Relaxed surfaces of CTh2N2Y (P-3m1)

Miller indices refer to the conventional cell with roughly a = 3.6 Å, c = 8.9 Å. A slab's termination, or an adsorbate's site, needn't be the most stable one. Unless it was free, the lattice is the bulk crystal's, which may come from another functional.

A (01-12) slab (3 C, 6 N, 6 Th and 3 Y atoms), relaxed in r2SCAN:
18
Lattice="3.6551 0 0 0 10.9446 0 0 0 20.8883" pbc="T T F"
Th 1.828 1.881 7.876
Th 1.828 9.027 7.89
C 0 10.896 7.913
N 0 3.741 8.002
Y 1.828 5.495 8.123
N 0 7.268 8.055
C 1.828 1.831 10.444
Y 0 7.303 10.444
N 1.828 9.027 10.361
Th 0 10.924 10.415
Th 0 3.682 10.474
N 1.828 5.579 10.527
N 0 7.338 12.833
Y 1.828 9.112 12.765
N 0 10.866 12.886
Th 1.828 1.781 13.012
C 0 3.711 12.975
Th 1.828 5.58 12.998

A (01-12) slab with H added as an adsorbate (6 C, 1 H, 12 N, 12 Th and 6 Y atoms), relaxed in r2SCAN with the first 24 atoms held:
37
Lattice="7.3103 0 0 0 10.9446 0 0 0 20.8883" pbc="T T F"
Th 1.828 1.881 6.626
Th 5.483 1.881 6.626
Th 1.828 9.027 6.64
Th 5.483 9.027 6.64
C 0 10.896 6.663
C 3.655 10.896 6.663
N 0 3.741 6.752
N 3.655 3.741 6.752
N 0 7.268 6.805
N 3.655 7.268 6.805
Y 1.828 5.495 6.873
Y 5.483 5.495 6.873
N 1.828 9.027 9.111
N 5.483 9.027 9.111
C 1.828 1.831 9.194
C 5.483 1.831 9.194
Th 0 3.682 9.224
Th 3.655 3.682 9.224
Y 0 7.303 9.194
Y 3.655 7.303 9.194
Th 0 10.924 9.165
Th 3.655 10.924 9.165
N 1.828 5.579 9.277
N 5.483 5.579 9.277
Y 1.812 9.13 11.527
Y 5.497 9.132 11.527
N 0 7.327 11.583
N 3.654 7.292 11.577
Th 1.855 1.728 11.723
Th 5.456 1.729 11.723
C 3.656 3.745 11.741
Th 1.859 5.611 11.733
Th 5.452 5.611 11.733
N 0.001 10.797 11.658
N 3.657 10.83 11.684
C 0.001 3.702 11.82
H -0.001 4.039 12.907

A (01-12) slab with H added as an adsorbate (6 C, 1 H, 12 N, 12 Th and 6 Y atoms), relaxed in r2SCAN with the first 24 atoms held:
37
Lattice="7.3103 0 0 0 10.9446 0 0 0 20.8883" pbc="T T F"
Th 1.828 1.881 6.626
Th 5.483 1.881 6.626
Th 1.828 9.027 6.64
Th 5.483 9.027 6.64
C 0 10.896 6.663
C 3.655 10.896 6.663
N 0 3.741 6.752
N 3.655 3.741 6.752
N 0 7.268 6.805
N 3.655 7.268 6.805
Y 1.828 5.495 6.873
Y 5.483 5.495 6.873
N 1.828 9.027 9.111
N 5.483 9.027 9.111
C 1.828 1.831 9.194
C 5.483 1.831 9.194
Th 0 3.682 9.224
Th 3.655 3.682 9.224
Y 0 7.303 9.194
Y 3.655 7.303 9.194
Th 0 10.924 9.165
Th 3.655 10.924 9.165
N 1.828 5.579 9.277
N 5.483 5.579 9.277
N 3.805 7.321 11.483
N 7.157 7.308 11.484
Y 5.483 9.071 11.511
N 0.03 10.877 11.625
N 3.626 10.873 11.627
C 0.036 3.703 11.719
C 3.618 3.705 11.721
Y 1.833 9.083 11.697
Th 1.828 1.815 11.798
Th 5.484 1.78 11.757
Th 5.48 5.597 11.754
Th 1.822 5.655 11.838
H 1.827 7.6 13.337

A (01-12) slab with N added as an adsorbate (6 C, 13 N, 12 Th and 6 Y atoms), relaxed in r2SCAN with the first 24 atoms held:
37
Lattice="7.3103 0 0 0 10.9446 0 0 0 20.8883" pbc="T T F"
Th 1.828 1.881 6.626
Th 5.483 1.881 6.626
Th 1.828 9.027 6.64
Th 5.483 9.027 6.64
C 0 10.896 6.663
C 3.655 10.896 6.663
N 0 3.741 6.752
N 3.655 3.741 6.752
N 0 7.268 6.805
N 3.655 7.268 6.805
Y 1.828 5.495 6.873
Y 5.483 5.495 6.873
N 1.828 9.027 9.111
N 5.483 9.027 9.111
C 1.828 1.831 9.194
C 5.483 1.831 9.194
Th 0 3.682 9.224
Th 3.655 3.682 9.224
Y 0 7.303 9.194
Y 3.655 7.303 9.194
Th 0 10.924 9.165
Th 3.655 10.924 9.165
N 1.828 5.579 9.277
N 5.483 5.579 9.277
C 3.654 3.676 11.54
Y 1.848 9.095 11.515
Y 5.466 9.095 11.515
N 7.309 0.01 11.63
N 7.308 7.312 11.586
N 3.654 7.366 11.586
N 3.654 10.881 11.625
C 7.309 3.691 11.714
Th 1.833 1.796 11.83
Th 5.476 1.795 11.83
Th 1.835 5.561 11.775
Th 5.473 5.561 11.775
N 3.651 3.676 12.865
